Relaxed structures: C2/m CuNbO3(110) on F-43m GaSb(110)

2 cells of CuNbO3(110) on 3 of GaSb(110), with [1-10] along [001]; the film is strained by −2.0% and −4.6% in the plane and +4.2% along its normal. The learned potential PET-MAD placed the film on the substrate, for up to three pairs of terminations. DFT then relaxed up to 6 Å on each side of the interface, with the rest of the substrate held and the rest of the film rigid, and the same atoms of each slab alone.

The interface (32 Cu, 33 Ga, 32 Nb, 96 O and 33 Sb atoms), relaxed in r2SCAN+rVV10:
226
Lattice="0 6.1097 0 -12.9606 0 0 0 0 64" pbc="T T F"
Sb -10.806 1.736 7.503
Sb -6.486 1.736 7.503
Sb -2.165 1.736 7.503
Ga -8.648 0.458 8.283
Ga -4.328 0.458 8.283
Ga -0.007 0.458 8.283
Ga -10.796 3.026 9.841
Ga -6.476 3.026 9.841
Ga -2.155 3.026 9.841
Sb -12.958 4.568 9.968
Sb -8.637 4.568 9.968
Sb -4.317 4.568 9.968
Ga -12.958 0.015 12.111
Ga -8.637 0.015 12.111
Ga -4.317 0.015 12.111
Sb -10.797 1.552 12.075
Sb -6.477 1.552 12.075
Sb -2.157 1.552 12.075
Ga -10.8 3.055 14.257
Ga -6.48 3.055 14.257
Ga -2.16 3.055 14.257
Sb -8.64 4.582 14.257
Sb -4.32 4.582 14.257
Sb 0 4.582 14.257
Ga -8.64 0 16.417
Ga -4.32 0 16.417
Ga 0 0 16.417
Sb -10.8 1.527 16.417
Sb -6.48 1.527 16.417
Sb -2.16 1.527 16.417
Ga -10.8 3.055 18.577
Ga -6.48 3.055 18.577
Ga -2.16 3.055 18.577
Sb -8.64 4.582 18.577
Sb -4.32 4.582 18.577
Sb 0 4.582 18.577
Ga -8.64 0 20.737
Ga -4.32 0 20.737
Ga 0 0 20.737
Sb -10.8 1.527 20.737
Sb -6.48 1.527 20.737
Sb -2.16 1.527 20.737
Ga -10.8 3.055 22.898
Ga -6.48 3.055 22.898
Ga -2.16 3.055 22.898
Sb -8.64 4.582 22.898
Sb -4.32 4.582 22.898
Sb 0 4.582 22.898
Ga -8.62 0.041 25.004
Sb -10.818 1.483 25.005
Ga -0.055 6.105 25.045
Sb -6.461 1.552 25.092
Sb -2.187 1.556 25.111
Ga -4.309 6.09 25.086
Ga -10.8 3.02 27.12
Sb -0.01 4.486 27.131
Sb -8.691 4.595 27.131
Ga -6.502 3.132 27.242
Sb -4.307 4.577 27.282
Ga -2.174 2.968 27.395
Ga -8.793 0.432 28.857
Ga -12.73 0.079 29.07
Ga -4.479 0.124 29.34
Sb -2.083 1.341 29.526
Sb -6.595 1.71 29.471
Sb -10.879 1.86 29.465
O -12.094 5.324 30.689
O -5.04 5.289 30.921
O -9.27 2.731 32.027
O -7.819 5.97 32.051
O -0.201 3.324 32.212
O -1.41 5.944 32.186
Nb -7.73 1.866 32.343
Nb -1.378 1.893 32.347
Cu -10.803 1.806 32.441
O -2.849 2.974 32.379
O -6.66 3.425 32.398
Nb -12.537 5.172 32.425
Nb -5.957 5.186 32.483
Cu -4.275 1.937 32.76
Cu -9.37 5.279 32.822
Cu -2.873 5.168 32.952
O -12.325 0.975 33.081
O -5.785 0.986 33.14
O -10.962 4.599 33.5
O -4.491 4.608 33.649
O -1.587 1.596 34.327
O -8.034 1.668 34.291
O -6.706 5.247 34.662
O -0.215 5.197 34.667
Cu -9.606 0.912 34.889
Cu -3.123 0.855 34.987
O -12.185 2.72 35.22
Cu -8.246 4.51 35.24
Nb -12.94 0.989 35.281
Nb -6.438 1.001 35.307
O -5.673 2.726 35.264
Cu -1.746 4.485 35.325
Nb -11.26 4.343 35.548
Nb -4.726 4.337 35.625
O -11.119 0.248 35.693
O -4.651 0.249 35.789
O -9.647 3.66 35.959
O -3.132 3.654 36.102
O -7.248 0.944 36.959
O -0.768 0.944 36.959
O -12.11 4.427 37.376
O -5.629 4.427 37.376
O -9.664 1.761 38.3
O -3.183 1.761 38.3
Nb -8.074 1.045 38.749
Nb -1.593 1.045 38.749
O -8.164 5.16 38.67
O -1.683 5.16 38.67
Cu -11.059 0.929 39.048
Cu -4.579 0.929 39.048
O -7.134 2.68 39.087
O -0.654 2.68 39.087
Nb -12.809 4.365 39.089
Nb -6.328 4.365 39.089
Cu -9.684 4.495 39.441
Cu -3.203 4.495 39.441
O -12.594 0.186 39.646
O -6.114 0.186 39.646
O -11.228 3.768 40.089
O -4.748 3.768 40.089
O -8.283 0.927 40.803
O -1.803 0.927 40.803
O -6.916 4.507 41.246
O -0.436 4.507 41.246
Cu -9.832 0.205 41.45
Cu -3.352 0.205 41.45
Nb -6.703 0.33 41.803
Nb -0.223 0.33 41.803
O -12.383 2.016 41.801
O -5.903 2.016 41.801
Cu -8.454 3.766 41.837
Cu -1.974 3.766 41.837
Nb -11.439 3.649 42.144
Nb -4.959 3.649 42.144
O -11.345 5.641 42.224
O -4.865 5.641 42.224
O -9.846 2.929 42.579
O -3.365 2.929 42.579
O -7.393 0.259 43.518
O -0.913 0.259 43.518
O -12.255 3.741 43.935
O -5.775 3.741 43.935
O -9.809 1.076 44.86
O -3.329 1.076 44.86
O -8.309 4.475 45.23
O -1.829 4.475 45.23
Nb -8.219 0.36 45.309
Nb -1.739 0.36 45.309
Cu -11.205 0.243 45.608
Cu -4.724 0.243 45.608
O -7.28 1.995 45.647
O -0.799 1.995 45.647
Nb -12.954 3.68 45.648
Nb -6.474 3.68 45.648
Cu -9.829 3.81 46.001
Cu -3.349 3.81 46.001
O -12.739 5.61 46.206
O -6.259 5.61 46.206
O -11.373 3.083 46.648
O -4.893 3.083 46.648
O -8.429 0.242 47.362
O -1.948 0.242 47.362
O -7.061 3.821 47.806
O -0.581 3.821 47.806
Cu -9.977 5.629 48.01
Cu -3.497 5.629 48.01
O -12.529 1.33 48.361
O -6.048 1.33 48.361
Cu -8.6 3.081 48.396
Cu -2.119 3.081 48.396
Nb -6.849 5.754 48.363
Nb -0.368 5.754 48.363
Nb -11.584 2.964 48.703
Nb -5.104 2.964 48.703
O -11.49 4.956 48.783
O -5.01 4.956 48.783
O -9.991 2.244 49.139
O -3.511 2.244 49.139
O -7.539 5.683 50.078
O -1.059 5.683 50.078
O -12.401 3.056 50.495
O -5.92 3.056 50.495
O -10.035 0.321 51.367
O -3.555 0.321 51.367
O -8.56 3.736 51.647
O -2.079 3.736 51.647
Nb -8.443 5.763 51.866
Nb -1.963 5.763 51.866
Nb -6.792 3.018 52.126
Nb -0.312 3.018 52.126
Cu -11.434 5.611 52.142
Cu -4.953 5.611 52.142
O -7.521 1.279 52.171
O -1.04 1.279 52.171
Cu -10.048 2.987 52.435
Cu -3.567 2.987 52.435
O -6.49 4.876 52.739
O -0.01 4.876 52.739
O -11.587 2.174 53.04
O -5.107 2.174 53.04
O -8.736 5.51 53.87
O -2.256 5.51 53.87
O -7.321 3.013 54.232
O -0.841 3.013 54.232
Cu -10.292 4.781 54.611
Cu -3.812 4.781 54.611
Nb -11.816 2.118 54.933
Nb -5.336 2.118 54.933
Cu -8.842 2.203 54.858
Cu -2.362 2.203 54.858
Nb -7.187 4.933 55.04
Nb -0.706 4.933 55.04
O -12.932 0.638 55.321
O -6.452 0.638 55.321
O -11.808 4.018 55.437
O -5.327 4.018 55.437
O -10.287 1.445 55.627
O -3.807 1.445 55.627
O -8.045 4.606 56.486
O -1.565 4.606 56.486

The strained slab of C2/m CuNbO3(110) alone (32 Cu, 32 Nb and 96 O atoms), relaxed in r2SCAN+rVV10:
160
Lattice="0 6.1097 0 -12.9606 0 0 0 0 40.32" pbc="T T F"
O -11.646 5.479 7.393
O -5.166 5.479 7.393
O -9.357 2.554 8.324
O -2.877 2.554 8.326
O -7.864 6.046 8.478
O -1.383 6.046 8.478
O -6.708 3.317 8.585
O -0.227 3.317 8.584
Nb -12.487 5.131 8.841
Nb -6.006 5.131 8.841
Nb -7.829 1.84 8.967
Nb -1.349 1.84 8.967
Cu -10.774 1.721 9.06
Cu -4.294 1.722 9.06
Cu -9.381 5.349 9.315
Cu -2.901 5.349 9.315
O -12.332 0.957 9.647
O -5.851 0.957 9.647
O -10.926 4.581 10.013
O -4.446 4.581 10.012
O -8.051 1.795 10.862
O -1.57 1.795 10.862
O -6.692 5.206 11.154
O -0.212 5.206 11.154
Cu -9.579 0.943 11.445
Cu -3.099 0.943 11.446
O -12.114 2.697 11.696
O -5.634 2.698 11.695
Nb -12.847 0.956 11.763
Nb -6.367 0.956 11.763
Cu -8.226 4.502 11.779
Cu -1.746 4.502 11.779
Nb -11.204 4.318 12.016
Nb -4.724 4.318 12.016
O -11.081 0.239 12.235
O -4.601 0.239 12.235
O -9.615 3.652 12.525
O -3.135 3.652 12.525
O -7.243 0.925 13.392
O -0.763 0.925 13.392
O -12.105 4.408 13.809
O -5.624 4.408 13.809
O -9.659 1.742 14.733
O -3.178 1.742 14.733
O -8.159 5.141 15.103
O -1.678 5.141 15.103
Nb -8.069 1.026 15.182
Nb -1.588 1.026 15.182
Cu -11.054 0.91 15.481
Cu -4.574 0.91 15.481
O -7.129 2.662 15.52
O -0.649 2.662 15.52
Nb -12.804 4.347 15.522
Nb -6.323 4.347 15.522
Cu -9.678 4.476 15.874
Cu -3.198 4.476 15.874
O -12.589 0.168 16.079
O -6.108 0.168 16.079
O -11.223 3.749 16.522
O -4.742 3.749 16.522
O -8.278 0.909 17.236
O -1.798 0.909 17.236
O -6.911 4.488 17.679
O -0.43 4.488 17.679
Cu -9.827 0.186 17.884
Cu -3.347 0.186 17.884
Nb -6.698 0.311 18.236
Nb -0.218 0.311 18.236
O -12.378 1.997 18.234
O -5.898 1.997 18.234
Cu -8.449 3.748 18.27
Cu -1.969 3.748 18.27
Nb -11.434 3.631 18.577
Nb -4.953 3.631 18.577
O -11.34 5.623 18.657
O -4.859 5.623 18.657
O -9.84 2.911 19.012
O -3.36 2.911 19.012
O -7.388 0.24 19.951
O -0.908 0.24 19.951
O -12.25 3.723 20.368
O -5.77 3.723 20.368
O -9.804 1.057 21.293
O -3.324 1.057 21.293
Nb -8.214 0.341 21.742
Nb -1.734 0.341 21.742
O -8.304 4.456 21.663
O -1.824 4.456 21.663
Cu -11.2 0.224 22.04
Cu -4.719 0.224 22.04
O -7.274 1.976 22.08
O -0.794 1.976 22.08
Nb -12.949 3.661 22.081
Nb -6.469 3.661 22.081
Cu -9.824 3.791 22.434
Cu -3.344 3.791 22.434
O -12.734 5.592 22.639
O -6.254 5.592 22.639
O -11.368 3.064 23.081
O -4.888 3.064 23.081
O -8.424 0.223 23.796
O -1.943 0.223 23.796
O -7.056 3.803 24.239
O -0.576 3.803 24.239
Cu -9.972 5.61 24.443
Cu -3.492 5.61 24.443
O -12.524 1.312 24.794
O -6.043 1.312 24.794
Cu -8.595 3.062 24.829
Cu -2.114 3.062 24.829
Nb -6.844 5.735 24.796
Nb -0.363 5.735 24.796
Nb -11.579 2.945 25.136
Nb -5.099 2.945 25.136
O -11.485 4.937 25.216
O -5.005 4.937 25.216
O -9.986 2.225 25.572
O -3.506 2.225 25.572
O -7.534 5.664 26.511
O -1.054 5.664 26.511
O -12.396 3.037 26.928
O -5.915 3.037 26.928
O -10.03 0.302 27.8
O -3.55 0.302 27.8
O -8.555 3.717 28.08
O -2.074 3.717 28.08
Nb -8.438 5.745 28.299
Nb -1.958 5.745 28.299
O -7.516 1.26 28.604
O -1.035 1.26 28.604
Nb -6.787 2.999 28.559
Nb -0.307 2.999 28.559
Cu -11.429 5.592 28.575
Cu -4.948 5.592 28.575
Cu -10.043 2.968 28.868
Cu -3.562 2.968 28.868
O -6.485 4.857 29.172
O -0.005 4.857 29.172
O -11.582 2.155 29.473
O -5.102 2.155 29.473
O -8.731 5.492 30.303
O -2.251 5.492 30.303
O -7.316 2.994 30.665
O -0.836 2.994 30.665
Cu -10.287 4.762 31.044
Cu -3.807 4.762 31.044
Cu -8.837 2.184 31.291
Cu -2.357 2.184 31.291
Nb -11.811 2.099 31.366
Nb -5.331 2.099 31.366
Nb -7.182 4.914 31.473
Nb -0.701 4.914 31.473
O -12.927 0.619 31.754
O -6.447 0.619 31.754
O -11.802 3.999 31.87
O -5.322 3.999 31.87
O -10.282 1.427 32.06
O -3.802 1.427 32.06
O -8.04 4.587 32.919
O -1.56 4.587 32.919

The interface (32 Cu, 33 Ga, 32 Nb, 96 O and 33 Sb atoms), relaxed in r2SCAN+rVV10:
226
Lattice="0 6.1097 0 -12.9606 0 0 0 0 64" pbc="T T F"
Sb -10.806 1.736 7.369
Sb -6.486 1.736 7.369
Sb -2.165 1.736 7.369
Ga -8.648 0.458 8.149
Ga -4.328 0.458 8.149
Ga -0.007 0.458 8.149
Ga -10.796 3.026 9.707
Ga -6.476 3.026 9.707
Ga -2.155 3.026 9.707
Sb -12.958 4.568 9.835
Sb -8.637 4.568 9.835
Sb -4.317 4.568 9.835
Sb -10.797 1.552 11.942
Sb -6.477 1.552 11.942
Sb -2.157 1.552 11.942
Ga -12.958 0.015 11.978
Ga -8.637 0.015 11.978
Ga -4.317 0.015 11.978
Ga -10.8 3.055 14.123
Ga -6.48 3.055 14.123
Ga -2.16 3.055 14.123
Sb -8.64 4.582 14.123
Sb -4.32 4.582 14.123
Sb 0 4.582 14.123
Ga -8.64 0 16.283
Ga -4.32 0 16.283
Ga 0 0 16.283
Sb -10.8 1.527 16.283
Sb -6.48 1.527 16.283
Sb -2.16 1.527 16.283
Ga -10.8 3.055 18.444
Ga -6.48 3.055 18.444
Ga -2.16 3.055 18.444
Sb -8.64 4.582 18.444
Sb -4.32 4.582 18.444
Sb 0 4.582 18.444
Ga -8.64 0 20.604
Ga -4.32 0 20.604
Ga 0 0 20.604
Sb -10.8 1.527 20.604
Sb -6.48 1.527 20.604
Sb -2.16 1.527 20.604
Ga -10.8 3.055 22.764
Ga -6.48 3.055 22.764
Ga -2.16 3.055 22.764
Sb -8.64 4.582 22.764
Sb -4.32 4.582 22.764
Sb 0 4.582 22.764
Ga -12.949 0.026 24.901
Sb -10.748 1.502 24.883
Sb -6.485 1.541 24.946
Sb -2.171 1.499 24.894
Ga -4.323 6.103 24.917
Ga -8.613 6.07 24.985
Sb -12.942 4.409 26.916
Ga -10.706 3.042 27.001
Ga -6.482 3.17 27.044
Ga -2.15 2.932 27.095
Sb -4.259 4.56 27.061
Sb -8.635 4.681 27.285
Ga -12.934 6.072 28.862
Ga -4.303 0.143 29.075
Sb -11.001 1.641 29.177
Sb -6.402 1.744 29.247
Ga -8.682 0.468 29.331
Sb -2.042 1.483 29.313
O -4.519 5.212 30.715
O -11.041 5.249 31.215
Cu -12.737 4.643 31.303
O -8.506 0.259 31.442
Cu -5.258 2.107 31.397
Cu -6.089 4.564 31.474
Cu -11.328 2.254 31.613
O -9.579 2.949 31.626
O -1.4 3.919 31.777
O -3.552 2.757 31.88
Nb -3.263 4.647 32.042
O -2.293 0.196 32.064
Nb -9.523 4.776 32.126
Nb -1.653 1.945 32.324
O -12.846 1.685 32.41
O -7.507 3.915 32.423
Nb -7.846 1.975 32.451
O -6.223 1.432 32.938
O -3.916 4.784 33.769
O -10.041 4.834 33.904
O -8.766 1.819 34.127
O -2.118 2.176 34.209
O -12.728 5.427 34.951
O -6.285 5.591 35.195
O -11.252 2.815 35.463
O -4.764 2.826 35.504
Nb -11.149 4.801 35.546
Nb -4.689 4.836 35.551
Cu -1.151 4.681 35.826
O -3.707 0.344 35.872
Nb -9.424 1.989 35.893
Nb -2.932 2.042 35.882
Cu -7.649 4.661 35.874
O -10.301 0.358 36.005
Cu -6.296 2.132 36.23
Cu -12.782 2.173 36.253
O -9.187 3.914 36.448
O -2.698 3.973 36.457
O -7.851 1.401 36.884
O -1.37 1.401 36.884
O -11.386 4.67 37.598
O -4.906 4.67 37.598
O -10.019 2.14 38.041
O -3.539 2.14 38.041
Cu -12.935 3.947 38.246
Cu -6.455 3.947 38.246
Cu -11.557 1.399 38.632
Cu -5.077 1.399 38.632
Nb -9.806 4.072 38.599
Nb -3.326 4.072 38.599
O -9.006 5.758 38.597
O -2.526 5.758 38.597
Nb -8.062 1.282 38.939
Nb -1.581 1.282 38.939
O -7.968 3.274 39.019
O -1.487 3.274 39.019
O -12.949 0.562 39.374
O -6.468 0.562 39.374
O -10.497 4.001 40.314
O -4.016 4.001 40.314
O -8.878 1.374 40.731
O -2.398 1.374 40.731
O -12.912 4.818 41.655
O -6.432 4.818 41.655
O -11.412 2.107 42.025
O -4.932 2.107 42.025
Nb -11.322 4.102 42.105
Nb -4.842 4.102 42.105
Nb -9.577 1.313 42.444
Nb -3.097 1.313 42.444
Cu -7.828 3.986 42.403
Cu -1.347 3.986 42.403
O -10.383 5.737 42.442
O -3.902 5.737 42.442
Cu -12.932 1.442 42.796
Cu -6.452 1.442 42.796
O -9.362 3.243 43.001
O -2.882 3.243 43.001
O -7.996 0.715 43.444
O -1.516 0.715 43.444
O -11.532 3.984 44.158
O -5.051 3.984 44.158
O -10.165 1.454 44.601
O -3.684 1.454 44.601
Cu -6.6 3.262 44.806
Cu -0.12 3.262 44.806
Cu -11.703 0.714 45.192
Cu -5.222 0.714 45.192
Nb -9.952 3.387 45.158
Nb -3.472 3.387 45.158
O -9.152 5.073 45.156
O -2.671 5.073 45.156
Nb -8.207 0.597 45.499
Nb -1.727 0.597 45.499
O -8.113 2.588 45.578
O -1.633 2.588 45.578
O -6.614 5.986 45.934
O -0.134 5.986 45.934
O -10.642 3.316 46.873
O -4.162 3.316 46.873
O -9.023 0.688 47.29
O -2.543 0.688 47.29
O -6.577 4.133 48.215
O -0.097 4.133 48.215
O -11.558 1.422 48.585
O -5.077 1.422 48.585
Nb -11.468 3.417 48.664
Nb -4.987 3.417 48.664
Nb -9.722 0.627 49.003
Nb -3.242 0.627 49.003
Cu -7.973 3.3 48.962
Cu -1.493 3.3 48.962
O -10.528 5.052 49.002
O -4.048 5.052 49.002
Cu -6.597 0.757 49.356
Cu -0.117 0.757 49.356
O -9.508 2.558 49.561
O -3.027 2.558 49.561
O -8.142 0.03 50.004
O -1.661 0.03 50.004
O -11.677 3.299 50.718
O -5.197 3.299 50.718
O -10.326 0.749 51.166
O -3.846 0.749 51.166
Cu -6.766 2.579 51.364
Cu -0.286 2.579 51.364
Nb -10.112 2.687 51.692
Nb -3.632 2.687 51.692
O -9.315 4.363 51.721
O -2.835 4.363 51.721
Cu -11.871 6.099 51.74
Cu -5.39 6.099 51.74
Nb -8.356 6.004 52.064
Nb -1.876 6.004 52.064
O -8.282 1.891 52.15
O -1.802 1.891 52.15
O -6.774 5.251 52.502
O -0.294 5.251 52.502
O -10.941 2.669 53.39
O -4.461 2.669 53.39
O -9.179 6.026 53.845
O -2.699 6.026 53.845
Nb -11.381 2.538 55.236
Nb -4.901 2.538 55.236
O -11.719 0.587 55.255
O -5.239 0.587 55.255
O -6.588 3.05 55.596
O -0.108 3.05 55.596
Nb -9.758 5.898 55.606
Nb -3.277 5.898 55.606
O -10.63 4.231 55.818
O -4.149 4.231 55.818
Cu -6.792 6.024 55.928
Cu -0.312 6.024 55.928
Cu -8.204 2.426 56.059
Cu -1.724 2.426 56.059
O -9.851 1.694 56.294
O -3.371 1.694 56.294
O -8.339 5.458 56.656
O -1.858 5.458 56.656

The strained slab of C2/m CuNbO3(110) alone (32 Cu, 32 Nb and 96 O atoms), relaxed in r2SCAN+rVV10:
160
Lattice="0 6.1097 0 -12.9606 0 0 0 0 40.32" pbc="T T F"
O -11.256 5.305 7.22
O -4.776 5.305 7.22
O -9.877 2.893 7.729
O -3.397 2.893 7.729
Cu -11.536 2.196 7.866
Cu -5.055 2.196 7.866
Cu -12.833 4.749 7.906
Cu -6.353 4.749 7.906
O -6.71 1.57 8.061
O -0.23 1.57 8.061
Nb -9.933 4.825 8.367
Nb -3.453 4.825 8.367
O -9.156 0.451 8.473
O -2.676 0.451 8.473
O -7.967 4.114 8.463
O -1.487 4.114 8.463
Nb -8.286 2.131 8.706
Nb -1.806 2.131 8.706
O -10.517 4.596 10.128
O -4.037 4.596 10.127
O -8.46 2.171 10.629
O -1.98 2.172 10.629
O -12.671 5.627 11.676
O -6.19 5.628 11.676
O -11.165 2.746 11.946
O -4.685 2.746 11.946
Nb -11.099 4.781 11.965
Nb -4.619 4.781 11.965
O -10.048 0.267 12.177
O -3.568 0.267 12.177
Nb -9.327 1.998 12.296
Nb -2.846 1.998 12.296
Cu -7.584 4.729 12.352
Cu -1.104 4.729 12.352
Cu -12.689 2.078 12.701
Cu -6.208 2.078 12.701
O -9.125 3.927 12.869
O -2.644 3.927 12.869
O -7.789 1.364 13.312
O -1.309 1.364 13.312
O -11.325 4.633 14.026
O -4.845 4.633 14.026
O -9.958 2.103 14.469
O -3.477 2.103 14.469
Cu -12.874 3.911 14.674
Cu -6.394 3.911 14.674
Nb -9.745 4.035 15.026
Nb -3.265 4.035 15.026
O -8.945 5.722 15.024
O -2.465 5.722 15.024
Cu -11.496 1.363 15.06
Cu -5.016 1.363 15.06
Nb -8.001 1.246 15.367
Nb -1.52 1.246 15.367
O -7.906 3.237 15.447
O -1.426 3.237 15.447
O -12.887 0.526 15.802
O -6.407 0.526 15.802
O -10.435 3.964 16.741
O -3.955 3.964 16.741
O -8.817 1.337 17.158
O -2.336 1.337 17.158
O -12.851 4.782 18.083
O -6.371 4.782 18.083
O -11.351 2.071 18.453
O -4.871 2.071 18.453
Nb -11.261 4.066 18.532
Nb -4.781 4.066 18.532
Cu -7.766 3.949 18.831
Cu -1.286 3.949 18.831
Nb -9.516 1.276 18.871
Nb -3.035 1.276 18.871
O -10.321 5.701 18.87
O -3.841 5.701 18.87
Cu -12.871 1.406 19.224
Cu -6.391 1.406 19.224
O -9.301 3.207 19.429
O -2.82 3.207 19.429
O -7.935 0.679 19.872
O -1.454 0.679 19.872
O -11.47 3.948 20.586
O -4.99 3.948 20.586
O -10.103 1.418 21.029
O -3.623 1.418 21.029
Cu -6.539 3.225 21.233
Cu -0.059 3.225 21.233
Cu -11.641 0.677 21.619
Cu -5.161 0.677 21.619
Nb -9.891 3.35 21.586
Nb -3.41 3.35 21.586
O -9.09 5.036 21.584
O -2.61 5.036 21.584
Nb -8.146 0.56 21.926
Nb -1.666 0.56 21.926
O -8.052 2.552 22.006
O -1.571 2.552 22.006
O -6.553 5.95 22.362
O -0.072 5.95 22.362
O -10.581 3.279 23.301
O -4.1 3.279 23.301
O -8.962 0.652 23.718
O -2.482 0.652 23.718
O -6.516 4.096 24.643
O -0.036 4.096 24.643
O -11.496 1.385 25.013
O -5.016 1.385 25.013
Nb -11.406 3.38 25.092
Nb -4.926 3.38 25.092
Nb -9.661 0.591 25.431
Nb -3.181 0.591 25.431
Cu -7.912 3.263 25.39
Cu -1.431 3.263 25.39
O -10.467 5.015 25.43
O -3.986 5.015 25.43
Cu -6.536 0.72 25.783
Cu -0.056 0.72 25.783
O -9.446 2.521 25.989
O -2.966 2.521 25.989
O -8.08 6.103 26.431
O -1.6 6.103 26.431
O -11.616 3.262 27.145
O -5.136 3.262 27.145
O -10.265 0.712 27.594
O -3.784 0.712 27.594
Cu -6.705 2.543 27.791
Cu -0.224 2.543 27.791
Nb -10.051 2.65 28.12
Nb -3.57 2.65 28.12
O -9.254 4.327 28.149
O -2.774 4.327 28.149
Cu -11.809 6.062 28.167
Cu -5.329 6.062 28.167
Nb -8.295 5.968 28.491
Nb -1.814 5.968 28.491
O -8.221 1.855 28.578
O -1.741 1.855 28.578
O -6.713 5.215 28.93
O -0.232 5.215 28.93
O -10.88 2.632 29.818
O -4.399 2.632 29.818
O -9.118 5.989 30.273
O -2.638 5.989 30.273
O -11.658 0.551 31.682
O -5.178 0.551 31.682
Nb -11.32 2.501 31.664
Nb -4.84 2.501 31.664
O -6.527 3.014 32.023
O -0.046 3.014 32.023
Nb -9.696 5.862 32.033
Nb -3.216 5.862 32.033
O -10.568 4.195 32.245
O -4.088 4.195 32.245
Cu -6.731 5.988 32.355
Cu -0.251 5.988 32.355
Cu -8.143 2.39 32.487
Cu -1.662 2.39 32.487
O -9.79 1.657 32.721
O -3.309 1.657 32.721
O -8.277 5.421 33.083
O -1.797 5.421 33.083
